Relaxed structures from a DFT study of these cases:
- a 2-atom Co cluster on Co(0001)
- a single Co adatom on Co(0001)
- a 3-atom Co cluster on Co(0001)
- a 4-atom Co cluster on Co(0001)
- a 5-atom Co cluster on Co(0001)
- a 6-atom Co cluster on Co(0001)

They can include metastable forms and reference structures, such as a clean host or a free molecule. Learned potentials proposed many of the starting structures, and made any amorphous part.

A slab (Co65, net moment 113.3 μB), relaxed in RPBE with the first 32 atoms held:
65
Lattice="10.0624 0 0 5.0312 8.7143 0 0 0 25.014" pbc="T T F"
Co 0 0 2.042
Co 2.516 0 2.042
Co 5.031 0 2.042
Co 7.547 0 2.042
Co 1.258 2.179 2.042
Co 3.773 2.179 2.042
Co 6.289 2.179 2.042
Co 8.804 2.179 2.042
Co 2.516 4.357 2.042
Co 5.031 4.357 2.042
Co 7.547 4.357 2.042
Co 10.062 4.357 2.042
Co 3.773 6.536 2.042
Co 6.289 6.536 2.042
Co 8.804 6.536 2.042
Co 11.32 6.536 2.042
Co 2.516 1.452 4.087
Co 5.031 1.452 4.087
Co 7.547 1.452 4.087
Co 10.062 1.452 4.087
Co 3.773 3.631 4.087
Co 6.289 3.631 4.087
Co 8.804 3.631 4.087
Co 11.32 3.631 4.087
Co 5.031 5.81 4.087
Co 7.547 5.81 4.087
Co 10.062 5.81 4.087
Co 12.578 5.81 4.087
Co 6.289 7.988 4.087
Co 8.804 7.988 4.087
Co 11.32 7.988 4.087
Co 13.836 7.988 4.087
Co 0.001 0.002 6.18
Co 2.518 0.001 6.168
Co 7.547 0.001 6.168
Co 3.772 2.181 6.167
Co 6.292 2.18 6.167
Co 8.811 2.176 6.165
Co 11.315 2.177 6.165
Co 5.032 4.356 6.168
Co 7.548 4.364 6.165
Co 10.063 4.358 6.189
Co 12.578 4.364 6.165
Co 3.773 6.536 6.18
Co 6.291 6.536 6.18
Co 8.8 6.533 6.165
Co 11.326 6.532 6.165
Co 10.063 8.712 6.167
Co 2.522 1.449 8.128
Co 7.542 1.449 8.128
Co 5.032 1.453 8.124
Co 3.78 3.628 8.128
Co 6.284 3.628 8.128
Co 5.032 5.807 8.134
Co 6.293 7.99 8.134
Co 8.805 7.995 8.128
Co 11.321 7.995 8.128
Co 13.834 7.99 8.134
Co 10.063 1.462 8.16
Co 8.76 3.605 8.168
Co 11.366 3.605 8.168
Co 7.555 5.806 8.16
Co 12.571 5.806 8.16
Co 10.063 5.862 8.168
Co 10.063 4.357 9.881

A slab (Co65, net moment 119.3 μB), relaxed in r2SCAN+rVV10 with the first 32 atoms held:
65
Lattice="9.8556 0 0 4.9278 8.5352 0 0 0 24.5" pbc="T T F"
Co 0 0 2
Co 2.464 0 2
Co 4.928 0 2
Co 7.392 0 2
Co 1.232 2.134 2
Co 3.695 2.134 2
Co 6.16 2.134 2
Co 8.623 2.134 2
Co 2.464 4.268 2
Co 4.928 4.268 2
Co 7.392 4.268 2
Co 9.855 4.268 2
Co 3.695 6.402 2
Co 6.16 6.402 2
Co 8.623 6.402 2
Co 11.087 6.402 2
Co 2.464 1.422 4.003
Co 4.928 1.422 4.003
Co 7.392 1.422 4.003
Co 9.855 1.422 4.003
Co 3.695 3.556 4.003
Co 6.16 3.556 4.003
Co 8.623 3.556 4.003
Co 11.087 3.556 4.003
Co 4.928 5.691 4.003
Co 7.392 5.691 4.003
Co 9.855 5.691 4.003
Co 12.32 5.691 4.003
Co 6.16 7.824 4.003
Co 8.623 7.824 4.003
Co 11.087 7.824 4.003
Co 13.552 7.824 4.003
Co 0 0.001 6.082
Co 2.463 0 6.067
Co 7.393 0 6.067
Co 3.693 2.136 6.069
Co 6.163 2.136 6.069
Co 8.629 2.129 6.066
Co 11.083 2.129 6.066
Co 4.928 4.269 6.067
Co 7.39 4.274 6.066
Co 9.856 4.268 6.084
Co 12.322 4.275 6.066
Co 3.696 6.401 6.082
Co 6.161 6.401 6.082
Co 8.617 6.401 6.066
Co 11.095 6.4 6.066
Co 9.856 8.532 6.069
Co 2.469 1.417 7.991
Co 4.928 1.423 7.987
Co 7.387 1.417 7.991
Co 9.856 1.448 8.027
Co 8.584 3.534 8.013
Co 11.128 3.533 8.013
Co 3.703 3.555 7.991
Co 6.153 3.555 7.991
Co 4.928 5.691 7.997
Co 7.414 5.678 8.027
Co 9.856 5.737 8.013
Co 12.298 5.678 8.028
Co 6.16 7.824 7.997
Co 8.621 7.831 7.991
Co 11.09 7.831 7.991
Co 13.552 7.824 7.997
Co 9.856 4.268 9.724

A slab (Co66, net moment 115.4 μB), relaxed in RPBE with the first 32 atoms held:
66
Lattice="10.0624 0 0 5.0312 8.7143 0 0 0 25.014" pbc="T T F"
Co 0 0 2.042
Co 2.516 0 2.042
Co 5.031 0 2.042
Co 7.547 0 2.042
Co 1.258 2.179 2.042
Co 3.773 2.179 2.042
Co 6.289 2.179 2.042
Co 8.804 2.179 2.042
Co 2.516 4.357 2.042
Co 5.031 4.357 2.042
Co 7.547 4.357 2.042
Co 10.062 4.357 2.042
Co 3.773 6.536 2.042
Co 6.289 6.536 2.042
Co 8.804 6.536 2.042
Co 11.32 6.536 2.042
Co 2.516 1.452 4.087
Co 5.031 1.452 4.087
Co 7.547 1.452 4.087
Co 10.062 1.452 4.087
Co 3.773 3.631 4.087
Co 6.289 3.631 4.087
Co 8.804 3.631 4.087
Co 11.32 3.631 4.087
Co 5.031 5.81 4.087
Co 7.547 5.81 4.087
Co 10.062 5.81 4.087
Co 12.578 5.81 4.087
Co 6.289 7.988 4.087
Co 8.804 7.988 4.087
Co 11.32 7.988 4.087
Co 13.836 7.988 4.087
Co 2.512 -0.001 6.166
Co 5.03 -0.001 6.166
Co 7.549 0 6.166
Co 3.772 2.186 6.166
Co 6.291 2.181 6.166
Co 8.809 2.181 6.151
Co 11.316 2.175 6.176
Co 2.526 4.363 6.154
Co 5.034 4.359 6.174
Co 7.55 4.367 6.17
Co 10.057 4.356 6.176
Co 3.776 6.538 6.174
Co 6.294 6.539 6.186
Co 8.802 6.533 6.166
Co 11.326 6.531 6.166
Co 5.041 8.713 6.171
Co 5.033 1.448 8.127
Co 7.526 1.44 8.125
Co 3.782 3.627 8.144
Co 6.287 3.627 8.13
Co 5.036 5.812 8.135
Co 12.579 5.819 8.144
Co 8.805 7.988 8.13
Co 11.317 7.992 8.127
Co 13.832 7.988 8.13
Co 2.558 1.444 8.166
Co 10.009 1.436 8.183
Co 8.763 3.594 8.181
Co 11.379 3.665 8.16
Co 7.561 5.808 8.162
Co 10.076 5.85 8.167
Co 6.294 8.001 8.163
Co 11.261 2.166 9.935
Co 10.021 4.309 9.934

A slab (Co66, net moment 115.7 μB), relaxed in RPBE with the first 32 atoms held:
66
Lattice="10.0624 0 0 5.0312 8.7143 0 0 0 25.014" pbc="T T F"
Co 0 0 2.042
Co 2.516 0 2.042
Co 5.031 0 2.042
Co 7.547 0 2.042
Co 1.258 2.179 2.042
Co 3.773 2.179 2.042
Co 6.289 2.179 2.042
Co 8.804 2.179 2.042
Co 2.516 4.357 2.042
Co 5.031 4.357 2.042
Co 7.547 4.357 2.042
Co 10.062 4.357 2.042
Co 3.773 6.536 2.042
Co 6.289 6.536 2.042
Co 8.804 6.536 2.042
Co 11.32 6.536 2.042
Co 2.516 1.452 4.087
Co 5.031 1.452 4.087
Co 7.547 1.452 4.087
Co 10.062 1.452 4.087
Co 3.773 3.631 4.087
Co 6.289 3.631 4.087
Co 8.804 3.631 4.087
Co 11.32 3.631 4.087
Co 5.031 5.81 4.087
Co 7.547 5.81 4.087
Co 10.062 5.81 4.087
Co 12.578 5.81 4.087
Co 6.289 7.988 4.087
Co 8.804 7.988 4.087
Co 11.32 7.988 4.087
Co 13.836 7.988 4.087
Co 5.011 0.014 6.145
Co 7.567 0.019 6.149
Co 11.316 6.512 6.149
Co 2.513 0.009 6.172
Co 10.062 0.002 6.172
Co 3.765 2.18 6.172
Co 6.293 2.173 6.185
Co 8.801 2.18 6.191
Co 11.317 2.182 6.182
Co 2.516 4.359 6.172
Co 5.031 4.358 6.177
Co 7.546 4.36 6.175
Co 10.061 4.363 6.191
Co 6.29 6.538 6.177
Co 8.814 6.538 6.185
Co 13.832 6.54 6.182
Co 11.334 7.981 8.031
Co 10.061 1.45 8.14
Co 3.777 3.636 8.136
Co 6.29 3.634 8.134
Co 8.803 3.633 8.137
Co 11.323 3.635 8.14
Co 5.029 5.812 8.147
Co 7.546 5.81 8.134
Co 6.287 7.985 8.136
Co 2.524 1.449 8.155
Co 7.541 1.445 8.193
Co 5.029 1.493 8.181
Co 10.067 5.821 8.194
Co 12.597 5.79 8.194
Co 8.77 7.972 8.18
Co 13.864 7.983 8.194
Co 10.199 8.636 9.907
Co 12.365 7.385 9.956

A slab (Co66, net moment 121.7 μB), relaxed in r2SCAN+rVV10 with the first 32 atoms held:
66
Lattice="9.8556 0 0 4.9278 8.5352 0 0 0 24.5" pbc="T T F"
Co 0 0 2
Co 2.464 0 2
Co 4.928 0 2
Co 7.392 0 2
Co 1.232 2.134 2
Co 3.695 2.134 2
Co 6.16 2.134 2
Co 8.623 2.134 2
Co 2.464 4.268 2
Co 4.928 4.268 2
Co 7.392 4.268 2
Co 9.855 4.268 2
Co 3.695 6.402 2
Co 6.16 6.402 2
Co 8.623 6.402 2
Co 11.087 6.402 2
Co 2.464 1.422 4.003
Co 4.928 1.422 4.003
Co 7.392 1.422 4.003
Co 9.855 1.422 4.003
Co 3.695 3.556 4.003
Co 6.16 3.556 4.003
Co 8.623 3.556 4.003
Co 11.087 3.556 4.003
Co 4.928 5.691 4.003
Co 7.392 5.691 4.003
Co 9.855 5.691 4.003
Co 12.32 5.691 4.003
Co 6.16 7.824 4.003
Co 8.623 7.824 4.003
Co 11.087 7.824 4.003
Co 13.552 7.824 4.003
Co 7.397 0 6.067
Co 1.229 2.127 6.076
Co 3.698 2.142 6.063
Co 6.162 2.138 6.067
Co 8.625 2.135 6.057
Co 2.47 4.271 6.06
Co 4.93 4.271 6.079
Co 7.389 4.278 6.074
Co 9.848 4.268 6.076
Co 3.699 6.402 6.079
Co 6.165 6.404 6.096
Co 8.617 6.402 6.066
Co 11.095 6.4 6.063
Co 4.936 8.528 6.075
Co 7.389 8.529 6.065
Co 9.853 8.534 6.072
Co 2.51 1.416 8.009
Co 4.934 1.42 7.991
Co 7.379 1.415 7.987
Co 9.814 1.421 8.03
Co 3.691 3.548 8.013
Co 8.601 3.521 8.029
Co 6.157 3.556 7.998
Co 11.117 3.574 8.012
Co 4.935 5.694 8.002
Co 7.418 5.683 8.032
Co 9.873 5.732 8.009
Co 12.31 5.69 8.013
Co 8.623 7.824 8.002
Co 11.088 7.83 7.991
Co 13.55 7.822 7.998
Co 6.167 7.851 8.032
Co 11.077 2.121 9.797
Co 9.838 4.261 9.797

A slab (Co67, net moment 117.4 μB), relaxed in RPBE with the first 32 atoms held:
67
Lattice="10.0624 0 0 5.0312 8.7143 0 0 0 25.014" pbc="T T F"
Co 0 0 2.042
Co 2.516 0 2.042
Co 5.031 0 2.042
Co 7.547 0 2.042
Co 1.258 2.179 2.042
Co 3.773 2.179 2.042
Co 6.289 2.179 2.042
Co 8.804 2.179 2.042
Co 2.516 4.357 2.042
Co 5.031 4.357 2.042
Co 7.547 4.357 2.042
Co 10.062 4.357 2.042
Co 3.773 6.536 2.042
Co 6.289 6.536 2.042
Co 8.804 6.536 2.042
Co 11.32 6.536 2.042
Co 2.516 1.452 4.087
Co 5.031 1.452 4.087
Co 7.547 1.452 4.087
Co 10.062 1.452 4.087
Co 3.773 3.631 4.087
Co 6.289 3.631 4.087
Co 8.804 3.631 4.087
Co 11.32 3.631 4.087
Co 5.031 5.81 4.087
Co 7.547 5.81 4.087
Co 10.062 5.81 4.087
Co 12.578 5.81 4.087
Co 6.289 7.988 4.087
Co 8.804 7.988 4.087
Co 11.32 7.988 4.087
Co 13.836 7.988 4.087
Co 0 0.001 6.185
Co 2.517 0.001 6.185
Co 1.259 2.169 6.158
Co 3.768 2.178 6.167
Co 6.29 2.179 6.171
Co 8.811 2.178 6.166
Co 5.03 4.364 6.166
Co 7.549 4.364 6.166
Co 10.067 4.36 6.163
Co 12.575 4.36 6.163
Co 3.783 6.541 6.158
Co 6.29 6.536 6.185
Co 8.797 6.541 6.158
Co 11.321 6.532 6.163
Co 10.059 8.711 6.167
Co 12.583 8.711 6.166
Co 2.524 1.456 8.148
Co 5.034 1.454 8.133
Co 7.545 1.454 8.133
Co 10.054 1.456 8.148
Co 6.289 3.629 8.133
Co 5.033 5.801 8.148
Co 7.546 5.801 8.148
Co 6.289 7.988 8.138
Co 8.812 7.994 8.148
Co 13.829 7.994 8.148
Co 3.804 3.614 8.154
Co 8.774 3.614 8.154
Co 11.321 3.58 8.181
Co 10.018 5.836 8.181
Co 12.623 5.836 8.181
Co 11.321 8.024 8.154
Co 10.116 4.388 10.014
Co 12.524 4.388 10.013
Co 11.32 6.474 10.013

A slab (Co67, net moment 123.5 μB), relaxed in r2SCAN+rVV10 with the first 32 atoms held:
67
Lattice="9.8556 0 0 4.9278 8.5352 0 0 0 24.5" pbc="T T F"
Co 0 0 2
Co 2.464 0 2
Co 4.928 0 2
Co 7.392 0 2
Co 1.232 2.134 2
Co 3.695 2.134 2
Co 6.16 2.134 2
Co 8.623 2.134 2
Co 2.464 4.268 2
Co 4.928 4.268 2
Co 7.392 4.268 2
Co 9.855 4.268 2
Co 3.695 6.402 2
Co 6.16 6.402 2
Co 8.623 6.402 2
Co 11.087 6.402 2
Co 2.464 1.422 4.003
Co 4.928 1.422 4.003
Co 7.392 1.422 4.003
Co 9.855 1.422 4.003
Co 3.695 3.556 4.003
Co 6.16 3.556 4.003
Co 8.623 3.556 4.003
Co 11.087 3.556 4.003
Co 4.928 5.691 4.003
Co 7.392 5.691 4.003
Co 9.855 5.691 4.003
Co 12.32 5.691 4.003
Co 6.16 7.824 4.003
Co 8.623 7.824 4.003
Co 11.087 7.824 4.003
Co 13.552 7.824 4.003
Co 0.001 0 6.09
Co 2.463 0 6.09
Co 1.232 2.121 6.058
Co 3.691 2.128 6.062
Co 6.16 2.134 6.077
Co 8.629 2.128 6.062
Co 4.931 4.275 6.062
Co 7.389 4.275 6.062
Co 9.859 4.269 6.066
Co 12.317 4.269 6.066
Co 3.707 6.408 6.058
Co 6.16 6.402 6.09
Co 8.613 6.408 6.058
Co 11.088 6.398 6.066
Co 9.848 8.534 6.062
Co 12.328 8.534 6.062
Co 2.475 1.433 8.019
Co 4.93 1.424 8.004
Co 7.39 1.424 8.004
Co 9.845 1.433 8.019
Co 3.732 3.536 7.997
Co 8.588 3.536 7.997
Co 11.088 3.515 8.013
Co 6.16 3.555 8.004
Co 4.924 5.676 8.019
Co 7.396 5.676 8.019
Co 9.82 5.711 8.013
Co 12.355 5.711 8.013
Co 6.16 7.824 8.007
Co 8.638 7.828 8.019
Co 13.537 7.828 8.019
Co 11.088 7.865 7.997
Co 9.866 4.274 9.836
Co 12.31 4.274 9.836
Co 11.088 6.39 9.836

A slab (Co68, net moment 119.6 μB), relaxed in RPBE with the first 32 atoms held:
68
Lattice="10.0624 0 0 5.0312 8.7143 0 0 0 25.014" pbc="T T F"
Co 0 0 2.042
Co 2.516 0 2.042
Co 5.031 0 2.042
Co 7.547 0 2.042
Co 1.258 2.179 2.042
Co 3.773 2.179 2.042
Co 6.289 2.179 2.042
Co 8.804 2.179 2.042
Co 2.516 4.357 2.042
Co 5.031 4.357 2.042
Co 7.547 4.357 2.042
Co 10.062 4.357 2.042
Co 3.773 6.536 2.042
Co 6.289 6.536 2.042
Co 8.804 6.536 2.042
Co 11.32 6.536 2.042
Co 2.516 1.452 4.087
Co 5.031 1.452 4.087
Co 7.547 1.452 4.087
Co 10.062 1.452 4.087
Co 3.773 3.631 4.087
Co 6.289 3.631 4.087
Co 8.804 3.631 4.087
Co 11.32 3.631 4.087
Co 5.031 5.81 4.087
Co 7.547 5.81 4.087
Co 10.062 5.81 4.087
Co 12.578 5.81 4.087
Co 6.289 7.988 4.087
Co 8.804 7.988 4.087
Co 11.32 7.988 4.087
Co 13.836 7.988 4.087
Co 7.555 0.007 6.146
Co 11.32 6.528 6.145
Co 0.012 0.004 6.16
Co 2.516 0.008 6.18
Co 5.016 0.011 6.16
Co 1.265 2.177 6.189
Co 3.77 2.177 6.18
Co 6.29 2.173 6.156
Co 8.815 2.175 6.17
Co 2.521 4.348 6.16
Co 5.027 4.355 6.166
Co 7.55 4.358 6.169
Co 10.073 4.354 6.169
Co 6.29 6.543 6.167
Co 8.812 6.54 6.156
Co 13.833 6.539 6.167
Co 6.291 3.639 8.132
Co 8.803 3.633 8.133
Co 7.541 5.805 8.133
Co 11.321 7.987 8.112
Co 2.529 1.445 8.169
Co 5.054 1.484 8.191
Co 7.551 1.489 8.17
Co 10.064 1.455 8.151
Co 3.782 3.634 8.151
Co 11.32 3.631 8.15
Co 5.059 5.795 8.158
Co 10.036 5.792 8.168
Co 12.58 5.767 8.182
Co 6.292 7.981 8.152
Co 8.786 7.954 8.188
Co 13.876 8.01 8.18
Co 11.338 6.593 10.045
Co 13.764 6.582 10.028
Co 10.074 8.695 10.014
Co 12.539 8.679 10.04

A slab (Co68, net moment 119.3 μB), relaxed in RPBE with the first 32 atoms held:
68
Lattice="10.0624 0 0 5.0312 8.7143 0 0 0 25.014" pbc="T T F"
Co 0 0 2.042
Co 2.516 0 2.042
Co 5.031 0 2.042
Co 7.547 0 2.042
Co 1.258 2.179 2.042
Co 3.773 2.179 2.042
Co 6.289 2.179 2.042
Co 8.804 2.179 2.042
Co 2.516 4.357 2.042
Co 5.031 4.357 2.042
Co 7.547 4.357 2.042
Co 10.062 4.357 2.042
Co 3.773 6.536 2.042
Co 6.289 6.536 2.042
Co 8.804 6.536 2.042
Co 11.32 6.536 2.042
Co 2.516 1.452 4.087
Co 5.031 1.452 4.087
Co 7.547 1.452 4.087
Co 10.062 1.452 4.087
Co 3.773 3.631 4.087
Co 6.289 3.631 4.087
Co 8.804 3.631 4.087
Co 11.32 3.631 4.087
Co 5.031 5.81 4.087
Co 7.547 5.81 4.087
Co 10.062 5.81 4.087
Co 12.578 5.81 4.087
Co 6.289 7.988 4.087
Co 8.804 7.988 4.087
Co 11.32 7.988 4.087
Co 13.836 7.988 4.087
Co 0.014 0.008 6.16
Co 2.518 0.002 6.189
Co 5.021 0.009 6.16
Co 1.261 2.18 6.188
Co 3.775 2.18 6.189
Co 6.285 2.176 6.164
Co 8.812 2.175 6.164
Co 2.518 4.345 6.159
Co 5.027 4.356 6.164
Co 7.549 4.359 6.174
Co 10.071 4.356 6.164
Co 6.29 6.545 6.163
Co 8.808 6.545 6.164
Co 11.326 6.539 6.175
Co 13.834 6.539 6.175
Co 12.58 8.712 6.174
Co 2.517 1.454 8.139
Co 6.294 3.633 8.133
Co 8.803 3.633 8.133
Co 7.548 5.808 8.132
Co 5.045 1.463 8.15
Co 7.548 1.5 8.156
Co 10.052 1.463 8.151
Co 3.79 3.638 8.15
Co 11.307 3.638 8.15
Co 12.58 5.749 8.179
Co 5.075 5.787 8.157
Co 10.021 5.786 8.156
Co 6.293 7.974 8.151
Co 8.804 7.974 8.151
Co 11.268 8.021 8.179
Co 13.891 8.02 8.18
Co 11.325 6.538 10.009
Co 13.833 6.537 10.01
Co 12.579 8.704 10.014
Co 12.578 7.256 11.815

A slab (Co68, net moment 125 μB), relaxed in r2SCAN+rVV10 with the first 32 atoms held:
68
Lattice="9.8556 0 0 4.9278 8.5352 0 0 0 24.5" pbc="T T F"
Co 0 0 2
Co 2.464 0 2
Co 4.928 0 2
Co 7.392 0 2
Co 1.232 2.134 2
Co 3.695 2.134 2
Co 6.16 2.134 2
Co 8.623 2.134 2
Co 2.464 4.268 2
Co 4.928 4.268 2
Co 7.392 4.268 2
Co 9.855 4.268 2
Co 3.695 6.402 2
Co 6.16 6.402 2
Co 8.623 6.402 2
Co 11.087 6.402 2
Co 2.464 1.422 4.003
Co 4.928 1.422 4.003
Co 7.392 1.422 4.003
Co 9.855 1.422 4.003
Co 3.695 3.556 4.003
Co 6.16 3.556 4.003
Co 8.623 3.556 4.003
Co 11.087 3.556 4.003
Co 4.928 5.691 4.003
Co 7.392 5.691 4.003
Co 9.855 5.691 4.003
Co 12.32 5.691 4.003
Co 6.16 7.824 4.003
Co 8.623 7.824 4.003
Co 11.087 7.824 4.003
Co 13.552 7.824 4.003
Co 0.011 0.005 6.059
Co 2.457 0.011 6.082
Co 4.909 0.011 6.062
Co 7.397 0.004 6.053
Co 1.236 2.132 6.099
Co 3.683 2.136 6.081
Co 6.159 2.132 6.052
Co 8.634 2.131 6.073
Co 2.466 4.257 6.059
Co 4.922 4.256 6.063
Co 7.395 4.267 6.073
Co 9.864 4.261 6.072
Co 6.168 6.414 6.063
Co 8.625 6.405 6.053
Co 11.087 6.396 6.053
Co 13.549 6.404 6.062
Co 2.485 1.411 8.043
Co 9.849 1.424 8.018
Co 4.947 1.477 8.021
Co 7.387 1.45 8.023
Co 3.696 3.575 8.029
Co 6.164 3.566 8.001
Co 8.621 3.558 8.005
Co 11.083 3.562 8.019
Co 4.966 5.669 7.987
Co 7.386 5.684 8.001
Co 9.83 5.681 8.021
Co 12.323 5.664 8.012
Co 6.146 7.816 8.028
Co 8.591 7.781 8.029
Co 11.072 7.834 7.965
Co 13.576 7.834 8.015
Co 4.898 0.032 9.812
Co 3.707 6.387 9.839
Co 11.109 6.434 9.873
Co 12.306 8.502 9.879

A slab (Co68, net moment 125.2 μB), relaxed in r2SCAN+rVV10 with the first 32 atoms held:
68
Lattice="9.8556 0 0 4.9278 8.5352 0 0 0 24.5" pbc="T T F"
Co 0 0 2
Co 2.464 0 2
Co 4.928 0 2
Co 7.392 0 2
Co 1.232 2.134 2
Co 3.695 2.134 2
Co 6.16 2.134 2
Co 8.623 2.134 2
Co 2.464 4.268 2
Co 4.928 4.268 2
Co 7.392 4.268 2
Co 9.855 4.268 2
Co 3.695 6.402 2
Co 6.16 6.402 2
Co 8.623 6.402 2
Co 11.087 6.402 2
Co 2.464 1.422 4.003
Co 4.928 1.422 4.003
Co 7.392 1.422 4.003
Co 9.855 1.422 4.003
Co 3.695 3.556 4.003
Co 6.16 3.556 4.003
Co 8.623 3.556 4.003
Co 11.087 3.556 4.003
Co 4.928 5.691 4.003
Co 7.392 5.691 4.003
Co 9.855 5.691 4.003
Co 12.32 5.691 4.003
Co 6.16 7.824 4.003
Co 8.623 7.824 4.003
Co 11.087 7.824 4.003
Co 13.552 7.824 4.003
Co 0.013 0.007 6.064
Co 2.465 0.001 6.092
Co 4.917 0.007 6.064
Co 7.392 0 6.064
Co 1.233 2.134 6.092
Co 3.696 2.134 6.092
Co 6.152 2.134 6.06
Co 8.633 2.134 6.061
Co 2.465 4.255 6.064
Co 4.924 4.261 6.06
Co 7.392 4.268 6.083
Co 9.861 4.261 6.06
Co 3.696 6.402 6.064
Co 6.165 6.41 6.061
Co 8.62 6.41 6.061
Co 11.089 6.402 6.064
Co 2.465 1.423 8.005
Co 4.948 1.426 8.022
Co 9.837 1.426 8.022
Co 7.392 1.466 8.004
Co 3.709 3.572 8.022
Co 6.162 3.558 8.006
Co 8.623 3.558 8.006
Co 11.076 3.572 8.022
Co 4.965 5.67 8.004
Co 7.392 5.689 8.006
Co 9.82 5.67 8.004
Co 12.32 5.652 8.002
Co 6.154 7.806 8.023
Co 8.631 7.806 8.023
Co 11.055 7.844 8.001
Co 13.585 7.844 8.001
Co 7.392 0.038 9.849
Co 3.73 6.384 9.85
Co 11.055 6.384 9.85
Co 12.32 7.113 11.583

A slab (Co69, net moment 121.5 μB), relaxed in RPBE with the first 32 atoms held:
69
Lattice="10.0624 0 0 5.0312 8.7143 0 0 0 25.014" pbc="T T F"
Co 0 0 2.042
Co 2.516 0 2.042
Co 5.031 0 2.042
Co 7.547 0 2.042
Co 1.258 2.179 2.042
Co 3.773 2.179 2.042
Co 6.289 2.179 2.042
Co 8.804 2.179 2.042
Co 2.516 4.357 2.042
Co 5.031 4.357 2.042
Co 7.547 4.357 2.042
Co 10.062 4.357 2.042
Co 3.773 6.536 2.042
Co 6.289 6.536 2.042
Co 8.804 6.536 2.042
Co 11.32 6.536 2.042
Co 2.516 1.452 4.087
Co 5.031 1.452 4.087
Co 7.547 1.452 4.087
Co 10.062 1.452 4.087
Co 3.773 3.631 4.087
Co 6.289 3.631 4.087
Co 8.804 3.631 4.087
Co 11.32 3.631 4.087
Co 5.031 5.81 4.087
Co 7.547 5.81 4.087
Co 10.062 5.81 4.087
Co 12.578 5.81 4.087
Co 6.289 7.988 4.087
Co 8.804 7.988 4.087
Co 11.32 7.988 4.087
Co 13.836 7.988 4.087
Co 5.023 0.009 6.145
Co 7.558 0.009 6.145
Co 11.322 6.533 6.14
Co 0.011 0.004 6.167
Co 2.508 0.004 6.166
Co 1.259 2.176 6.184
Co 3.769 2.176 6.178
Co 6.29 2.172 6.152
Co 8.812 2.176 6.178
Co 2.517 4.349 6.158
Co 10.064 4.349 6.158
Co 5.028 4.355 6.166
Co 7.553 4.354 6.166
Co 6.29 6.55 6.167
Co 8.81 6.538 6.164
Co 13.833 6.538 6.164
Co 6.29 3.629 8.134
Co 11.321 3.625 8.137
Co 11.321 7.998 8.124
Co 2.524 1.454 8.153
Co 5.036 1.485 8.179
Co 7.545 1.485 8.179
Co 10.057 1.454 8.153
Co 3.783 3.635 8.151
Co 8.797 3.635 8.151
Co 5.063 5.792 8.159
Co 7.517 5.792 8.159
Co 10.062 5.766 8.183
Co 12.581 5.767 8.183
Co 6.29 7.976 8.172
Co 8.772 8.006 8.182
Co 13.871 8.006 8.182
Co 8.872 6.572 10.026
Co 13.771 6.572 10.026
Co 11.321 6.601 10.058
Co 10.082 8.679 10.06
Co 12.56 8.679 10.06

A slab (Co69, net moment 121.4 μB), relaxed in RPBE with the first 32 atoms held:
69
Lattice="10.0624 0 0 5.0312 8.7143 0 0 0 25.014" pbc="T T F"
Co 0 0 2.042
Co 2.516 0 2.042
Co 5.031 0 2.042
Co 7.547 0 2.042
Co 1.258 2.179 2.042
Co 3.773 2.179 2.042
Co 6.289 2.179 2.042
Co 8.804 2.179 2.042
Co 2.516 4.357 2.042
Co 5.031 4.357 2.042
Co 7.547 4.357 2.042
Co 10.062 4.357 2.042
Co 3.773 6.536 2.042
Co 6.289 6.536 2.042
Co 8.804 6.536 2.042
Co 11.32 6.536 2.042
Co 2.516 1.452 4.087
Co 5.031 1.452 4.087
Co 7.547 1.452 4.087
Co 10.062 1.452 4.087
Co 3.773 3.631 4.087
Co 6.289 3.631 4.087
Co 8.804 3.631 4.087
Co 11.32 3.631 4.087
Co 5.031 5.81 4.087
Co 7.547 5.81 4.087
Co 10.062 5.81 4.087
Co 12.578 5.81 4.087
Co 6.289 7.988 4.087
Co 8.804 7.988 4.087
Co 11.32 7.988 4.087
Co 13.836 7.988 4.087
Co 0.015 0.009 6.138
Co 6.302 6.545 6.144
Co 13.829 6.529 6.119
Co 2.531 0.01 6.16
Co 5.03 0.001 6.179
Co 7.526 0.016 6.154
Co 1.26 2.18 6.17
Co 3.774 2.179 6.183
Co 6.295 2.18 6.199
Co 8.797 2.173 6.173
Co 5.034 4.329 6.15
Co 2.523 4.358 6.175
Co 7.539 4.356 6.174
Co 10.059 4.356 6.174
Co 8.804 6.538 6.174
Co 11.324 6.542 6.17
Co 8.796 3.628 8.136
Co 11.319 3.629 8.147
Co 5.026 5.773 8.074
Co 10.057 5.812 8.146
Co 13.814 7.982 8.066
Co 5.025 1.449 8.15
Co 7.553 1.438 8.19
Co 2.503 1.455 8.152
Co 10.065 1.477 8.177
Co 3.759 3.621 8.206
Co 6.284 3.633 8.178
Co 7.564 5.804 8.183
Co 12.534 5.788 8.211
Co 6.322 8.01 8.173
Co 8.798 7.979 8.152
Co 11.299 7.983 8.199
Co 6.055 6.515 10.037
Co 14.93 8.583 10.03
Co 3.957 5.311 10.075
Co 12.831 7.377 10.069
Co 4.423 6.964 11.701
